Relaxed surfaces of GeNi9 (R-3m)

Miller indices refer to the conventional cell with roughly a = 5.0 Å, c = 60.6 Å. A slab's termination, or an adsorbate's site, needn't be the most stable one. Unless it was free, the lattice is the bulk crystal's, which may come from another functional.

A (0001) slab (4 Ge and 36 Ni atoms, net moment 21.2 μB), relaxed in r2SCAN with the first 16 atoms held:
40
Lattice="4.9489 0 0 -2.4744 4.2858 0 0 0 32.181" pbc="T T F"
Ni 0 0 13.025
Ni 2.474 0 13.034
Ni -1.237 2.143 13.034
Ni 1.237 2.143 13.034
Ni 1.237 0.714 15.03
Ni 3.712 0.714 15.03
Ni 0 2.857 15.038
Ni 2.474 2.857 15.03
Ni 0 1.43 17.035
Ni 2.474 1.429 17.024
Ni -1.236 3.571 17.035
Ni 1.236 3.571 17.035
Ni 0 0 19.014
Ni 2.474 0.01 19.039
Ni 1.246 2.138 19.039
Ni 3.703 2.138 19.039
Ge 0 0 6.885
Ni -1.233 2.145 7.045
Ni 1.233 2.145 7.045
Ni 0 4.282 7.045
Ni 1.237 0.714 9.028
Ni 3.712 0.714 9.028
Ni 0 2.857 9.037
Ni 2.474 2.857 9.028
Ni 0 1.429 11.024
Ni 2.474 1.429 11.043
Ni -1.237 3.571 11.024
Ni 1.237 3.571 11.024
Ni 1.231 0.711 21.07
Ni 3.718 0.711 21.07
Ge 0 2.857 21.068
Ni 2.474 2.864 21.07
Ni 0 1.426 23.123
Ge 2.474 1.429 23.126
Ni -1.24 3.573 23.123
Ni 1.24 3.573 23.123
Ni 2.474 0.002 25.129
Ni 1.239 2.142 25.129
Ni 3.71 2.142 25.129
Ge 0 0 25.288

A (0001) slab (4 Ge and 36 Ni atoms, net moment 21.1 μB), relaxed in r2SCAN:
40
Lattice="4.9489 0 0 -2.4744 4.2858 0 0 0 32.1799" pbc="T T F"
Ge 0 0 6.883
Ni -1.235 2.144 7.05
Ni 1.235 2.144 7.05
Ni 0 4.284 7.05
Ni 1.239 0.715 9.059
Ni 3.71 0.715 9.059
Ge 0 2.857 9.053
Ni 2.474 2.856 9.059
Ni 0 1.421 11.082
Ni 2.474 1.429 11.103
Ni -1.244 3.575 11.082
Ni 1.244 3.575 11.082
Ni 0 0 13.094
Ni -1.236 2.143 13.086
Ni 1.236 2.143 13.086
Ni 0 4.285 13.086
Ni 1.238 0.715 15.091
Ni 3.711 0.715 15.091
Ni 0 2.857 15.084
Ni 2.474 2.857 15.091
Ni 0 1.429 17.089
Ni 2.474 1.429 17.096
Ni -1.237 3.571 17.089
Ni 1.237 3.571 17.089
Ni 0 0 19.086
Ni 2.474 0.001 19.094
Ni 1.238 2.142 19.094
Ni 3.711 2.142 19.094
Ni 1.231 0.71 21.098
Ni 3.718 0.71 21.098
Ni 0 2.857 21.077
Ni 2.474 2.865 21.098
Ni 0 1.43 23.12
Ge 2.474 1.429 23.127
Ni -1.236 3.571 23.12
Ni 1.236 3.571 23.12
Ni 2.474 0.002 25.13
Ni 1.239 2.142 25.13
Ni 3.71 2.142 25.13
Ge 0 0 25.297
